Relaxed crystal structures

Zn8Te7S (P-42m), relaxed in r2SCAN+rVV10:
{"group": "P-42m", "cell": {"a": 5.998, "c": 11.959}, "sites": [["Zn", "4n", 0.2317, 0.2317, 0.1131], ["Zn", "4n", 0.2524, 0.2524, 0.6291], ["S", "1a", 0, 0, 0], ["Te", "1b", 0.5, 0.5, 0.5], ["Te", "1c", 0, 0, 0.5], ["Te", "1d", 0.5, 0.5, 0], ["Te", "4m", 0, 0.5, 0.2421]]}

Hg8Se7S (F-43m), relaxed in r2SCAN+rVV10:
{"group": "F-43m", "cell": {"a": 12.226}, "sites": [["Hg", "16e", 0.1254, 0.1254, 0.1254], ["Hg", "16e", 0.6216, 0.6216, 0.6216], ["Se", "4a", 0, 0, 0], ["Se", "24g", 0.501, 0.25, 0.25], ["S", "4b", 0.5, 0.5, 0.5]]}

HgSe (F-43m), relaxed in r2SCAN+rVV10:
{"group": "F-43m", "cell": {"a": 6.145}, "sites": [["Hg", "4a", 0, 0, 0], ["Se", "4c", 0.25, 0.25, 0.25]]}

Cd8Se7S (F-43m), relaxed in r2SCAN+rVV10:
{"group": "F-43m", "cell": {"a": 12.14}, "sites": [["Cd", "16e", 0.1253, 0.1253, 0.1253], ["Cd", "16e", 0.6217, 0.6217, 0.6217], ["Se", "4a", 0, 0, 0], ["Se", "24g", 0.5009, 0.25, 0.25], ["S", "4b", 0.5, 0.5, 0.5]]}
